Relaxed structures from a DFT study of S on Si's site in SiGe (F-43m); an ordered alloy

They can include metastable forms, forms that only their symmetry keeps from distorting, and reference structures, such as a clean host or a free molecule. Many lattices were held, and may come from another functional. Learned potentials proposed many of the starting structures, and made any amorphous part.

A supercell with the defect (108 Ge, 1 S and 107 Si atoms), relaxed in r2SCAN:
216
Lattice="-0.0001 0 -16.6403 16.6402 0 0.0001 0 -16.6402 0" pbc="T T T"
Ge 2.776 -13.864 -16.637
Ge 13.867 -13.867 -16.639
Ge 2.826 -2.825 -16.589
Ge 13.864 -2.776 -16.637
Ge 16.572 -16.571 -16.531
Si 12.481 -15.254 -15.254
Si 6.939 -15.248 -15.252
Si 4.162 -12.476 -15.252
Si 9.706 -12.478 -15.254
Si 15.254 -12.481 -15.254
Si 1.386 -9.707 -15.253
Si 6.932 -9.704 -15.254
Si 12.478 -9.706 -15.254
Si 4.156 -6.928 -15.257
Si 9.704 -6.932 -15.254
Si 15.248 -6.939 -15.252
Si 1.359 -4.158 -15.256
Si 6.928 -4.156 -15.257
Si 12.476 -4.162 -15.252
Si 4.158 -1.36 -15.256
Si 9.707 -1.386 -15.254
Si 1.397 -15.239 -15.236
Si 15.24 -1.397 -15.236
Ge 2.773 -16.634 -13.856
Ge 8.324 -16.639 -13.865
Ge 0.001 -13.86 -13.86
Ge 5.548 -13.865 -13.866
Ge 11.094 -13.866 -13.867
Ge 2.774 -11.091 -13.864
Ge 8.319 -11.091 -13.867
Ge 13.867 -11.094 -13.868
Ge 5.545 -8.316 -13.868
Ge 11.091 -8.32 -13.867
Ge 16.638 -8.324 -13.865
Ge 2.77 -5.54 -13.873
Ge 8.316 -5.545 -13.869
Ge 13.865 -5.548 -13.866
Ge 5.54 -2.77 -13.873
Ge 11.091 -2.775 -13.864
Ge 16.634 -2.773 -13.856
Ge 13.859 -0.001 -13.86
Si 9.708 -15.253 -12.479
Si 15.254 -15.254 -12.484
Si 4.162 -15.248 -12.475
Si 1.386 -12.47 -12.474
Si 6.933 -12.477 -12.48
Si 12.48 -12.48 -12.481
Si 4.159 -9.704 -12.482
Si 9.706 -9.706 -12.48
Si 15.253 -9.708 -12.479
Si 1.381 -6.93 -12.483
Si 6.93 -6.931 -12.483
Si 12.477 -6.933 -12.48
Si 4.156 -4.156 -12.486
Si 9.704 -4.159 -12.482
Si 15.248 -4.162 -12.475
Si 1.386 -1.386 -12.476
Si 6.931 -1.381 -12.483
Si 12.47 -1.386 -12.474
Ge 5.548 -16.638 -11.09
Ge 16.638 -16.638 -11.092
Ge 2.773 -13.863 -11.091
Ge 8.32 -13.866 -11.093
Ge 13.868 -13.868 -11.094
Ge 0.001 -11.091 -11.089
Ge 5.547 -11.091 -11.094
Ge 11.094 -11.094 -11.093
Ge 2.773 -8.317 -11.097
Ge 8.318 -8.318 -11.095
Ge 13.865 -8.32 -11.093
Ge 5.545 -5.545 -11.097
Ge 11.091 -5.546 -11.094
Ge 16.638 -5.548 -11.09
Ge 2.774 -2.774 -11.091
Ge 8.317 -2.773 -11.097
Ge 13.863 -2.773 -11.091
Ge 11.091 -0.001 -11.089
Si 1.387 -15.252 -9.707
Si 6.935 -15.253 -9.705
Si 12.48 -15.254 -9.706
Si 4.16 -12.478 -9.707
Si 9.707 -12.48 -9.707
Si 15.253 -12.481 -9.706
Si 1.386 -9.704 -9.709
Si 6.933 -9.706 -9.708
Si 12.48 -9.707 -9.707
Si 4.159 -6.932 -9.71
Si 9.706 -6.933 -9.708
Si 15.252 -6.935 -9.705
Si 1.386 -4.16 -9.707
Si 6.932 -4.159 -9.71
Si 12.478 -4.16 -9.707
Si 4.16 -1.386 -9.707
Si 9.704 -1.386 -9.709
Si 15.252 -1.387 -9.707
Ge 0.001 -13.868 -8.319
Ge 5.546 -13.867 -8.319
Ge 11.095 -13.868 -8.319
Ge 2.775 -11.091 -8.323
Ge 8.32 -11.094 -8.32
Ge 13.867 -11.095 -8.319
Ge 0.001 -8.325 -8.322
Ge 5.547 -8.32 -8.323
Ge 11.094 -8.32 -8.32
Ge 2.775 -5.55 -8.323
Ge 8.32 -5.547 -8.323
Ge 13.866 -5.546 -8.32
Ge 0 -2.774 -8.32
Ge 5.55 -2.775 -8.323
Ge 11.091 -2.775 -8.323
Ge 2.774 0 -8.32
Ge 8.325 -0.001 -8.322
Ge 13.868 -0.001 -8.319
Si 4.159 -15.255 -6.933
Si 9.707 -15.254 -6.933
Si 15.254 -15.255 -6.931
Si 1.386 -12.478 -6.936
Si 6.933 -12.48 -6.933
Si 12.48 -12.48 -6.933
Si 4.16 -9.707 -6.936
Si 9.707 -9.707 -6.934
Si 15.253 -9.707 -6.933
Si 1.386 -6.94 -6.944
Si 6.933 -6.934 -6.937
Si 12.48 -6.933 -6.933
Si 4.162 -4.162 -6.938
Si 9.706 -4.16 -6.936
Si 15.254 -4.16 -6.933
Si 1.388 -1.388 -6.935
Si 6.939 -1.386 -6.944
Si 12.477 -1.387 -6.936
Ge 2.773 -8.323 -5.551
Ge 0.001 -5.554 -5.555
Ge 8.323 -2.773 -5.551
Ge 5.553 -0.001 -5.554
Ge 2.775 -13.868 -5.546
Ge 8.319 -13.868 -5.545
Ge 13.869 -13.869 -5.545
Ge 0.001 -11.095 -5.546
Ge 5.546 -11.094 -5.547
Ge 11.095 -11.095 -5.546
Ge 8.32 -8.321 -5.548
Ge 13.868 -8.319 -5.545
Ge 5.548 -5.548 -5.549
Ge 11.094 -5.546 -5.547
Ge 2.776 -2.777 -5.55
Ge 13.867 -2.775 -5.546
Ge 0.003 -0.003 -5.544
Ge 11.095 -0.001 -5.546
Si 1.386 -15.255 -4.159
Si 6.93 -15.254 -4.16
Si 12.483 -15.255 -4.159
Si 4.159 -12.481 -4.159
Si 9.707 -12.481 -4.16
Si 15.255 -12.482 -4.159
Si 1.387 -9.707 -4.161
Si 6.935 -9.708 -4.161
Si 12.481 -9.707 -4.16
Si 4.162 -6.939 -4.166
Si 9.708 -6.935 -4.161
Si 15.254 -6.93 -4.16
Si 1.398 -4.179 -4.175
Si 6.939 -4.162 -4.166
Si 12.481 -4.16 -4.159
Si 4.178 -1.398 -4.174
Si 9.707 -1.387 -4.161
Si 15.254 -1.387 -4.16
Ge 2.882 -16.573 -2.842
Ge 8.322 -16.638 -2.775
Ge 0.003 -13.869 -2.77
Ge 5.553 -13.861 -2.772
Ge 11.095 -13.868 -2.773
Ge 2.774 -11.094 -2.773
Ge 8.325 -11.092 -2.772
Ge 13.868 -11.095 -2.772
Ge 5.548 -8.324 -2.775
Ge 11.092 -8.325 -2.772
Ge 16.638 -8.322 -2.775
Ge 2.773 -5.558 -2.779
Ge 13.86 -5.553 -2.772
Ge 8.324 -5.548 -2.775
Ge 16.572 -2.883 -2.844
Ge 5.558 -2.773 -2.779
Ge 11.094 -2.774 -2.773
Ge 13.87 -0.003 -2.771
Si 9.707 -15.252 -1.387
Si 15.254 -15.254 -1.386
Si 4.177 -15.241 -1.376
Si 1.388 -12.479 -1.386
Si 6.939 -12.471 -1.387
Si 12.477 -12.477 -1.387
Si 4.16 -9.707 -1.387
Si 9.704 -9.704 -1.387
Si 15.252 -9.707 -1.387
Si 1.386 -6.938 -1.388
Si 6.931 -6.931 -1.393
Si 12.47 -6.939 -1.387
Si 4.158 -4.158 -1.414
Si 9.707 -4.16 -1.387
Si 15.24 -4.178 -1.376
S 1.397 -1.397 -1.378
Si 6.938 -1.386 -1.388
Si 12.479 -1.388 -1.386
Ge 5.558 -16.634 0
Ge 8.323 -13.863 0
Ge 0 -11.094 0.001
Ge 5.549 -11.091 0.001
Ge 11.091 -11.091 0.001
Ge 2.774 -8.323 0.001
Ge 8.317 -8.317 0
Ge 13.863 -8.323 0
Ge 16.635 -5.558 0
Ge 5.541 -5.541 -0.003
Ge 11.091 -5.549 0.001
Ge 8.323 -2.774 0.001
Ge 11.094 0 0.001
